Relaxed structures from a DFT study of a Si dangling bond (backed by two Si and one O) near the interface of ZrO2/SiO2 on Si(001)

They can include metastable forms and reference structures, such as a clean host or a free molecule. Learned potentials proposed many of the starting structures, and made any amorphous part.

A periodic cell (H7O260Si244Zr66, net moment 1 μB), relaxed in HSE06:
577
Lattice="10.8885 10.8885 0 -10.8885 10.8885 0 1.0815 -0.3679 38.1182" pbc="T T T"
O 3.029 8.263 0.005
O -2.563 8.103 0.234
O -8.029 13.604 0.173
O 2.855 13.61 0.171
O -2.558 18.988 0.232
Si -1.423 9.258 0.291
Si -6.852 14.726 0.304
Si 4.036 14.729 0.302
Si -1.421 20.146 0.29
Si 1.6 1.717 0.433
Si 2.011 7.044 0.395
Si 1.596 12.612 0.431
Si 2.009 17.931 0.391
Si -3.682 6.964 0.519
Si -6.78 9.379 0.455
Si 4.117 9.392 0.483
Si -3.679 17.851 0.517
Si -1.709 3.562 0.643
Si -3.379 12.675 0.596
Si 7.508 12.673 0.595
Si -1.709 14.452 0.643
Si 0.247 8.137 1.57
Si -8.059 10.933 1.646
Si 0.249 19.026 1.57
Si 3.029 5.447 1.736
Si -2.407 10.895 1.739
Si 2.819 10.947 1.652
Si 8.482 10.894 1.737
Si -5.214 13.657 1.682
Si 5.674 13.658 1.679
Si 3.029 16.338 1.735
Si -2.577 5.375 1.825
Si -5.251 8.181 1.773
Si 5.646 8.175 1.779
Si -2.578 16.264 1.827
Si 0.106 2.748 1.874
Si 0.104 13.639 1.875
Si -1.1 6.784 3.02
Si -9.359 9.524 3.023
Si 1.526 9.524 3.024
Si -6.616 12.258 3.003
Si 4.274 12.261 3.003
Si -1.099 17.673 3.019
Si 1.562 4.146 3.088
Si -6.547 6.789 3.148
Si -3.854 9.561 3.073
Si 7.038 9.563 3.073
Si 1.562 15.036 3.088
Si -1.103 1.282 3.213
Si -3.965 4.097 3.18
Si 4.342 6.783 3.151
Si -1.104 12.17 3.214
Si -3.964 14.985 3.182
Si -7.976 8.18 4.409
Si -2.482 8.155 4.395
Si 2.915 8.182 4.405
Si -5.258 10.906 4.409
Si 5.631 10.907 4.407
Si -7.959 13.618 4.402
Si 2.929 13.62 4.402
Si -2.481 19.043 4.395
Si -2.539 2.698 4.458
Si 0.215 5.478 4.462
Si -10.633 10.826 4.519
Si 0.253 10.826 4.522
Si -2.539 13.586 4.459
Si 0.215 16.366 4.462
Si -5.247 5.456 4.559
Si -5.246 16.34 4.563
Si -1.156 4.082 5.795
Si 4.25 4.069 5.831
Si -3.832 6.825 5.826
Si 1.569 6.837 5.801
Si -6.603 9.534 5.785
Si -1.155 9.487 5.823
Si 4.286 9.534 5.783
Si -3.907 12.243 5.804
Si 6.982 12.243 5.803
Si -9.283 12.25 5.81
Si 1.605 12.251 5.809
Si -1.156 14.971 5.795
Si 4.251 14.961 5.828
Si -3.832 17.713 5.826
Si 1.568 17.724 5.803
Si -1.152 20.376 5.821
Si -2.528 10.877 7.14
Si 8.363 10.877 7.138
Si 0.213 2.719 7.155
Si -2.496 5.44 7.187
Si 2.909 5.464 7.16
Si 0.207 8.149 7.189
Si -5.227 8.182 7.161
Si 5.661 8.182 7.16
Si -7.937 10.897 7.184
Si 2.951 10.897 7.183
Si -5.251 13.606 7.167
Si 0.213 13.608 7.155
Si 5.637 13.609 7.164
Si -2.496 16.328 7.188
Si 2.909 16.352 7.161
Si 0.207 19.037 7.19
Si -1.173 1.354 8.499
Si -3.889 4.074 8.522
Si 1.559 4.107 8.514
Si -6.595 6.802 8.516
Si 4.294 6.802 8.515
Si -9.318 9.521 8.524
Si -3.863 9.538 8.528
Si 1.571 9.521 8.523
Si 7.026 9.539 8.526
Si -1.173 12.243 8.5
Si 4.313 12.259 8.549
Si -3.889 14.962 8.523
Si 1.559 14.995 8.515
Si -1.145 6.798 8.561
Si -6.576 12.257 8.551
Si -1.145 17.687 8.562
Si 2.951 2.777 9.864
Si -5.242 5.438 9.887
Si 0.209 5.434 9.912
Si 5.647 5.439 9.887
Si -7.937 8.174 9.885
Si -2.523 8.169 9.905
Si 2.952 8.174 9.885
Si 8.365 8.169 9.905
Si -5.196 10.903 9.899
Si 0.168 10.861 9.854
Si 5.693 10.904 9.896
Si 11.056 10.861 9.854
Si -2.541 13.589 9.882
Si 8.348 13.589 9.881
Si 2.951 13.665 9.864
Si 0.209 16.322 9.912
Si 1.559 1.372 11.1
Si 1.559 12.261 11.1
Si -1.204 4.078 11.225
Si -3.902 6.808 11.247
Si 1.585 6.814 11.245
Si 6.986 6.808 11.247
Si -6.534 9.525 11.228
Si 4.355 9.526 11.227
Si -1.204 14.966 11.225
Si 1.585 17.702 11.245
Si 4.314 4.099 11.298
Si -1.184 9.532 11.29
Si 9.704 9.532 11.29
Si -3.863 12.24 11.315
Si 7.025 12.24 11.314
Si 4.314 14.987 11.298
Si -7.923 10.968 12.429
Si 2.966 10.968 12.429
Si 0.172 2.647 12.463
Si 0.172 13.536 12.463
Si -2.553 5.456 12.603
Si 2.964 5.511 12.636
Si 0.218 8.167 12.605
Si -2.553 16.345 12.604
Si 2.965 16.399 12.635
Si 0.218 19.055 12.604
Si -5.207 8.171 12.664
Si 5.681 8.172 12.664
Si -2.558 10.843 12.726
Si 8.33 10.843 12.725
Si -5.214 13.613 12.687
Si 5.675 13.613 12.686
Si 1.529 4.038 13.737
Si 1.53 14.926 13.737
Si -9.223 9.599 13.77
Si 1.666 9.599 13.77
Si -1.161 6.812 13.958
Si -6.614 12.199 13.957
Si -1.106 12.206 13.958
Si 4.275 12.199 13.956
Si 9.782 12.206 13.958
Si -1.161 17.701 13.958
Si -6.637 6.915 14.083
Si 4.252 6.915 14.083
Si -3.879 15.006 14.056
Si 7.009 15.006 14.056
Si -3.884 9.472 14.18
Si 7.005 9.472 14.18
Si 2.619 2.516 15.101
Si 0.041 5.174 15.093
Si 2.619 13.405 15.101
Si 0.041 16.063 15.094
Si 0.56 0.18 15.189
Si -2.168 2.962 15.222
Si -7.611 8.774 15.245
Si 3.278 8.774 15.246
Si 0.56 11.069 15.189
Si -2.168 13.851 15.223
Si -5.792 10.398 15.255
Si 5.097 10.398 15.255
Si -5.034 5.762 15.353
Si 5.854 5.762 15.353
Si -2.645 7.841 15.502
Si 8.243 7.841 15.502
O 1.56 1.391 15.628
O 1.56 12.279 15.628
O -1.053 4.08 15.693
O -1.052 14.968 15.693
O -3.825 6.76 15.798
O 7.064 6.76 15.798
H 0.822 5.797 16.183
H 0.822 16.687 16.184
O 3.038 3.323 16.447
O 3.038 14.211 16.447
O 0.321 10.25 16.591
O -2.718 13.09 16.561
O 8.17 13.09 16.56
O 0.32 21.138 16.592
O 2.498 8.661 16.716
H -5.513 10.825 16.656
H 5.376 10.825 16.656
O 2.498 19.55 16.716
O 5.133 5.399 16.767
O 5.133 16.287 16.767
O -1.978 8.097 16.99
O -1.978 18.985 16.99
Si 1.294 9.371 17.565
Si 1.294 20.259 17.565
Si 2.581 3.392 17.996
O -0.846 5.936 18.044
Si 2.581 14.28 17.996
O -4.412 14.436 17.962
O 6.476 14.435 17.962
O -0.846 16.825 18.045
O 1.068 4.006 18.126
Si -3.021 13.617 18.059
Si 7.868 13.617 18.059
O 1.068 14.895 18.126
Si 5.316 4.649 18.177
Si -1.095 7.525 18.239
Si 5.316 15.537 18.177
Si -1.095 18.413 18.239
O 0.343 8.262 18.254
O 0.343 19.15 18.254
O -1.662 3.5 18.531
O -1.662 14.388 18.531
O -8.245 12.803 18.619
O 2.644 12.803 18.619
O 3.825 4.209 18.668
Si -0.387 4.516 18.692
O -8.916 10.271 18.724
O 1.972 10.272 18.724
O 3.825 15.098 18.668
Si -0.386 15.405 18.693
O -3.399 12.408 19.036
O 7.49 12.408 19.036
O -4.957 5.572 19.357
O 5.932 5.572 19.357
Si -8.834 11.652 19.568
Si 2.054 11.653 19.568
O -1.859 7.774 19.676
O -1.859 18.663 19.676
O 0.551 1.247 19.959
O 0.55 12.135 19.958
O -4.246 10.117 20.052
O 6.643 10.117 20.052
O -0.179 4.747 20.269
Si -3.359 11.462 20.331
Si 7.53 11.462 20.33
O -0.178 15.634 20.269
O -1.774 11.146 20.546
O 9.114 11.146 20.546
Si -4.519 5.209 20.876
O -7.958 11.486 20.911
O 2.931 11.486 20.911
Si -4.519 16.098 20.876
Si -0.501 1.03 21.14
Si -0.501 11.919 21.14
O -3.072 4.565 21.156
O -3.072 15.453 21.156
Si -1.689 8.011 21.277
Si -1.689 18.899 21.277
Zr -4.915 8.827 21.37
Zr 5.973 8.827 21.37
O -5.609 15.063 21.518
O 5.28 15.063 21.518
O -4.537 6.676 21.579
O 6.351 6.676 21.579
O -0.517 8.962 21.668
O -3.83 12.129 21.717
O 7.059 12.129 21.716
O -0.517 19.851 21.669
O 3.253 5.777 21.767
O 3.254 16.666 21.767
Zr -1.173 4.478 21.888
Zr -1.174 15.367 21.888
O -0.858 2.42 21.96
O -6.754 8.25 21.974
O 4.134 8.25 21.975
O -0.858 13.308 21.96
O -1.57 6.604 22.129
O -3.038 8.588 22.079
O 7.85 8.588 22.079
O -1.57 17.493 22.129
O 2.853 3.169 22.241
O 2.853 14.058 22.241
Si 3.893 4.385 22.284
O 1.546 7.696 22.261
Si 3.893 15.274 22.284
O 1.546 18.584 22.261
O 0.162 0.293 22.425
O 0.162 11.181 22.425
Si 3.015 7.199 22.479
Si 3.016 18.088 22.479
O -5.507 10.295 22.665
O 5.381 10.295 22.664
Zr -7.752 11.936 22.828
Zr 3.136 11.936 22.828
O 0.39 4.811 23.235
Zr 0.689 9.239 23.215
O 0.39 15.7 23.235
Zr 0.689 20.128 23.215
Zr -3.313 6.651 23.405
O -8.304 9.977 23.371
O 2.584 9.977 23.371
Zr -3.313 17.54 23.405
Zr -4.311 11.767 23.615
Zr 6.578 11.767 23.615
O -6.014 12.838 23.676
O 4.875 12.838 23.676
O 1.603 1.831 23.82
O 1.603 12.72 23.82
O 3.856 4.607 23.937
O -4.422 5.038 23.942
O 3.856 15.495 23.937
O -4.422 15.927 23.942
O -2.037 4.893 24.021
O -2.037 15.782 24.021
Zr -0.456 1.558 24.054
O 3.344 7.221 24.144
O -5.007 7.633 24.144
O 5.881 7.632 24.145
Zr -0.456 12.446 24.053
O -2.477 12.904 24.098
O 8.412 12.904 24.098
O 3.344 18.11 24.144
Zr -6.454 9.221 24.235
Zr 4.434 9.221 24.235
Zr 1.85 3.844 24.254
Zr 1.85 14.732 24.254
Zr -0.468 6.042 24.829
O 0.57 7.85 24.782
Zr -0.468 16.931 24.828
O 0.57 18.739 24.782
O -2.17 7.46 24.873
O -0.25 10.638 24.85
O 10.639 10.638 24.851
O -2.17 18.348 24.873
O -4.656 10.176 24.988
O 6.232 10.176 24.988
Zr 5.031 5.949 25.104
Zr -3.379 14.528 25.143
Zr 7.51 14.528 25.143
Zr 5.031 16.837 25.104
O -7.175 11.214 25.198
O 3.713 11.214 25.197
O 0.114 3.085 25.358
O 0.113 13.973 25.357
O 1.375 5.496 25.556
O -4.314 12.592 25.626
O 6.575 12.592 25.625
O 1.375 16.384 25.556
Zr -6.354 13.095 25.825
Zr 4.534 13.096 25.825
O 2.712 3.034 25.995
O 2.712 13.922 25.994
Zr 2.138 7.325 26.138
O -7.181 8.774 26.141
O 3.708 8.774 26.141
O -5.299 14.918 26.057
O 5.589 14.918 26.057
Zr 2.138 18.214 26.138
O -4.189 6.287 26.455
O 6.699 6.287 26.454
O 3.752 6.04 26.638
O -2.284 9.78 26.632
O 8.605 9.78 26.632
O 3.752 16.928 26.637
O -1.107 6.018 26.707
O -1.107 16.906 26.707
Zr -2.585 7.597 26.885
Zr 8.303 7.597 26.885
Zr -0.366 10.436 26.917
Zr 10.523 10.435 26.917
Zr -4.078 10.667 26.868
Zr 6.81 10.668 26.867
O 1.476 0.796 27.005
O -2.898 3.764 27.042
O 1.285 9.141 27.012
Zr -7.857 10.476 27.039
Zr 3.031 10.476 27.038
O 1.476 11.684 27.004
O -2.898 14.652 27.042
O 1.286 20.03 27.012
O -0.951 1.476 27.169
O -0.951 12.364 27.169
Zr 0.942 2.739 27.262
Zr 0.941 13.628 27.261
O -6.173 11.793 27.466
O 4.715 11.794 27.466
O -4.393 8.849 27.699
O 6.495 8.849 27.698
Zr -4.384 4.926 28.021
Zr -4.384 15.814 28.021
O -0.907 7.956 28.136
O -0.907 18.845 28.135
O 1.895 6.881 28.191
O 1.895 17.769 28.19
O -0.494 3.939 28.329
O -3.622 12.041 28.306
O 7.266 12.041 28.305
O -0.494 14.828 28.329
O 2.255 3.772 28.453
Zr -1.995 13.392 28.544
Zr 8.894 13.392 28.544
O 2.255 14.66 28.452
Zr 3.362 5.48 28.639
O -5.97 14.571 28.601
O 4.918 14.571 28.601
Zr 3.362 16.369 28.639
O -2.856 6.195 28.675
O -2.856 17.084 28.674
Zr -0.924 5.889 28.88
Zr -0.924 16.778 28.88
O -5.68 6.406 28.986
O 5.209 6.406 28.986
O -8.088 9.693 29.021
O 2.8 9.694 29.021
O -0.262 10.348 29.017
O 10.627 10.348 29.018
Zr 0.836 8.531 29.129
Zr 0.837 19.419 29.128
Zr -5.281 12.779 29.351
Zr 5.608 12.779 29.351
O 0.891 1.892 29.532
Zr -5.102 8.34 29.544
Zr 5.786 8.34 29.543
O 0.89 12.78 29.531
O -3.585 14.359 29.562
O 7.304 14.359 29.562
O -5.477 10.505 29.809
O 5.412 10.505 29.808
O -7.158 12.409 30.037
O 3.73 12.409 30.036
O 0.161 6.97 30.261
O 0.16 17.859 30.261
Zr 2.345 2.974 30.36
O -1.646 12.751 30.434
O 9.243 12.751 30.433
Zr 2.344 13.862 30.36
O 2.873 5.115 30.521
O 2.872 16.003 30.52
O -3.498 8.234 30.552
O 7.391 8.234 30.55
Zr -7.273 10.371 30.678
Zr 3.615 10.372 30.677
Zr -0.001 11.383 30.751
Zr 10.888 11.383 30.751
O -1.329 4.639 30.938
O -1.33 15.528 30.936
O 0.926 9.377 31.043
O 0.927 20.265 31.043
O -6.443 8.499 31.073
O 4.446 8.499 31.071
O -5.033 13.389 31.419
O 5.855 13.389 31.419
Zr -2.963 14.143 31.571
Zr 7.926 14.143 31.57
O 1.952 0.878 31.775
O 1.952 11.767 31.774
O 1.074 3.696 31.856
O 1.072 14.584 31.855
Si -3.171 8.43 32.12
Si 7.718 8.43 32.119
O 3.531 3.409 32.224
Si -0.294 4.506 32.158
O 3.531 14.298 32.223
Si -0.295 15.395 32.156
O -3.804 4.943 32.271
Zr 0.281 7.9 32.326
O -3.804 15.832 32.27
Zr 0.281 18.789 32.326
O 2.431 7.227 32.434
O -1.706 7.881 32.379
O 2.431 18.115 32.435
O -1.706 18.77 32.377
O -3.424 9.973 32.504
O 7.464 9.973 32.502
O -1.005 10.986 32.456
O 9.883 10.986 32.455
Zr 2.533 5.198 32.642
Zr 2.532 16.086 32.641
Si -6.051 13.497 32.689
Si 4.837 13.497 32.688
O 0.357 5.839 32.781
O -3.054 12.615 32.814
O 7.835 12.615 32.813
O 0.356 16.727 32.78
O -4.355 7.603 32.947
O 6.533 7.603 32.945
O -7.684 9.857 32.875
O 3.203 9.858 32.872
Si -2.471 11.149 33.111
Si 8.417 11.149 33.11
O -6.636 12.024 33.061
O 4.252 12.023 33.059
O 4.757 5.967 33.158
Zr -6.809 7.979 33.156
Zr 4.081 7.98 33.153
Si -8.144 11.382 33.162
Si 2.743 11.383 33.16
O 4.757 16.855 33.158
O -1.083 3.611 33.289
Si -4.487 5.957 33.291
Si 6.401 5.957 33.29
O -1.085 14.5 33.287
O -5.454 14.197 34.036
O 5.435 14.196 34.035
O 0.302 8.72 34.133
O 0.3 19.61 34.132
O 1.927 0.796 34.487
O 1.926 11.685 34.485
O 2.441 5.236 34.6
O 2.438 16.12 34.599
O -3.679 5.847 34.702
O -2.614 10.97 34.733
O 8.274 10.969 34.732
O -3.68 16.736 34.702
Si -0.881 3.444 34.941
Si -0.882 14.334 34.939
O 3.424 7.641 35.006
O 3.422 18.523 35.008
O 0.639 2.887 35.299
O 0.638 13.777 35.297
O -1.618 7.461 35.45
O -1.621 18.352 35.449
O 3.497 2.527 35.53
O -1.243 4.909 35.508
O -2.073 13.397 35.456
O 3.497 13.415 35.528
O 8.816 13.395 35.456
O -1.244 15.8 35.505
Si 1.969 1.944 35.64
Si 2.454 6.479 35.632
Si -0.13 8.141 35.568
Si 1.968 12.834 35.637
Si -5.767 13.676 35.564
Si 5.121 13.675 35.563
Si 2.449 17.361 35.633
Si -0.132 19.03 35.567
Si -2.393 6.058 35.681
O -4.67 12.463 35.705
O 6.219 12.462 35.704
Si -2.393 16.948 35.679
Si -3.059 12.139 35.754
Si 7.829 12.137 35.754
O 0.95 6.998 35.93
O 0.946 17.884 35.926
O -0.083 9.215 36.815
O -5.448 14.67 36.82
O 5.441 14.67 36.818
O -0.082 20.103 36.814
O 1.888 1.238 37.096
O 2.89 5.914 37.092
O 1.885 12.129 37.094
O 2.876 16.791 37.094
O -3.023 5.999 37.175
O -3.023 16.887 37.174
O -2.728 11.681 37.257
O 8.161 11.679 37.256
H -0.15 3.619 37.431
H -5.051 9.586 37.364
H -0.151 14.509 37.431
O -6.783 7.883 38.095
